Relaxed crystal structures

Na2AsSe2S (C2/m), relaxed in r2SCAN+rVV10:
{"group": "C2/m", "cell": {"a": 6.832, "b": 11.871, "c": 7.912, "beta": 107.62}, "sites": [["Na", "4g", 0, 0.1583, 0], ["Na", "4h", 0, 0.3311, 0.5], ["As", "4i", 0.4433, 0, 0.8344], ["Se", "8j", 0.2432, 0.3373, 0.2416], ["S", "4i", 0.2819, 0, 0.2471]]}

Ge2SeS3 (P2/c), relaxed in r2SCAN+rVV10:
{"group": "P2/c", "cell": {"a": 4.969, "b": 11.117, "c": 5.008, "beta": 89.11}, "sites": [["Ge", "4g", 0.7472, 0.2541, 0.9969], ["Se", "2e", 0, 0.1149, 0.25], ["S", "2f", 0.5, 0.8704, 0.25], ["S", "2e", 0, 0.6192, 0.25], ["S", "2f", 0.5, 0.3805, 0.25]]}

GeS2 (P42/nmc), no spin, relaxed in r2SCAN+rVV10:
{"group": "P4_2/nmc", "origin": 2, "cell": {"a": 3.479, "c": 10.958}, "sites": [["Ge", "2a", 0.75, 0.25, 0.75], ["S", "4d", 0.25, 0.25, 0.1215]]}

InGaSeS2 (P-3m1), relaxed in r2SCAN+rVV10:
{"group": "P-3m1", "cell": {"a": 3.823, "c": 18.612}, "sites": [["S", "2d", "1/3", "2/3", 0.0803], ["In", "2c", 0, 0, 0.1459], ["S", "2d", "2/3", "1/3", 0.2339], ["Ga", "2d", "2/3", "1/3", 0.3516], ["Se", "2d", "1/3", "2/3", 0.4109]]}

GaAlSeS2 (P-3m1), relaxed in r2SCAN+rVV10:
{"group": "P-3m1", "cell": {"a": 3.635, "c": 18.419}, "sites": [["S", "2d", "1/3", "2/3", 0.0875], ["Al", "2d", "2/3", "1/3", 0.1456], ["S", "2c", 0, 0, 0.2261], ["Ga", "2c", 0, 0, 0.3452], ["Se", "2d", "1/3", "2/3", 0.4098]]}

Ga2SeS2 (P-3m1), relaxed in r2SCAN+rVV10:
{"group": "P-3m1", "cell": {"a": 3.666, "c": 18.441}, "sites": [["S", "2d", "1/3", "2/3", 0.0848], ["Ga", "2d", "2/3", "1/3", 0.1445], ["S", "2c", 0, 0, 0.2274], ["Ga", "2c", 0, 0, 0.3461], ["Se", "2d", "1/3", "2/3", 0.4099]]}

GaAlSe2S (P-3m1), relaxed in r2SCAN+rVV10:
{"group": "P-3m1", "cell": {"a": 3.689, "c": 18.762}, "sites": [["S", "2d", "1/3", "2/3", 0.0852], ["Al", "2d", "2/3", "1/3", 0.1414], ["Se", "2c", 0, 0, 0.2257], ["Ga", "2c", 0, 0, 0.3492], ["Se", "2d", "1/3", "2/3", 0.4116]]}

Ga2AlSe2S2 (P-3m1), relaxed in r2SCAN+rVV10:
{"group": "P-3m1", "cell": {"a": 3.671, "c": 26.507}, "sites": [["S", "2d", "1/3", "2/3", 0.0605], ["Al", "2d", "2/3", "1/3", 0.1004], ["S", "2c", 0, 0, 0.1561], ["Ga", "2c", 0, 0, 0.2389], ["Se", "2d", "1/3", "2/3", 0.2832], ["Se", "2d", "2/3", "1/3", 0.409], ["Ga", "2c", 0, 0, 0.4542]]}

GaAl2Se2S2 (P-3m1), relaxed in r2SCAN+rVV10:
{"group": "P-3m1", "cell": {"a": 3.668, "c": 26.499}, "sites": [["S", "2d", "1/3", "2/3", 0.0606], ["Al", "2d", "2/3", "1/3", 0.1002], ["S", "2c", 0, 0, 0.157], ["Al", "2c", 0, 0, 0.2387], ["Se", "2d", "1/3", "2/3", 0.2821], ["Se", "2d", "2/3", "1/3", 0.4089], ["Ga", "2c", 0, 0, 0.4542]]}

Ga2AlSe2S2 (R-3m), relaxed in r2SCAN+rVV10:
{"group": "R-3m", "cell": {"a": 3.672, "c": 79.324}, "sites": [["Ga", "6c", 0, 0, 0.0153], ["Se", "6c", 0, 0, 0.3637], ["Se", "6c", 0, 0, 0.739], ["Ga", "6c", 0, 0, 0.0871], ["S", "6c", 0, 0, 0.1148], ["Al", "6c", 0, 0, 0.4668], ["S", "6c", 0, 0, 0.8134]]}

In2SeS2 (P-3m1), relaxed in r2SCAN+rVV10:
{"group": "P-3m1", "cell": {"a": 3.936, "c": 18.994}, "sites": [["S", "2d", "1/3", "2/3", 0.0781], ["In", "2d", "2/3", "1/3", 0.1393], ["S", "2c", 0, 0, 0.2238], ["In", "2c", 0, 0, 0.3493], ["Se", "2d", "1/3", "2/3", 0.4171]]}

Ga2AlSe2S2 (Pnnm), relaxed in r2SCAN+rVV10:
{"group": "Pnnm", "cell": {"a": 5.375, "b": 32.396, "c": 3.759}, "sites": [["Ga", "4g", 0.0783, 0.0364, 0], ["Se", "4g", 0.8619, 0.4537, 0], ["Ga", "4g", 0.0847, 0.389, 0], ["Se", "4g", 0.8704, 0.1048, 0], ["S", "4g", 0.8487, 0.3335, 0], ["Al", "4g", 0.0942, 0.2801, 0], ["S", "4g", 0.8447, 0.2225, 0]]}

Ga2AlSe2S2 (P63/mmc), relaxed in r2SCAN+rVV10:
{"group": "P6_3/mmc", "cell": {"a": 3.67, "c": 53.023}, "sites": [["S", "4f", "1/3", "2/3", 0.0303], ["Al", "4f", "2/3", "1/3", 0.0502], ["S", "4e", 0, 0, 0.0781], ["Ga", "4e", 0, 0, 0.1195], ["Se", "4f", "1/3", "2/3", 0.1416], ["Se", "4e", 0, 0, 0.2045], ["Ga", "4f", "2/3", "1/3", 0.2271]]}
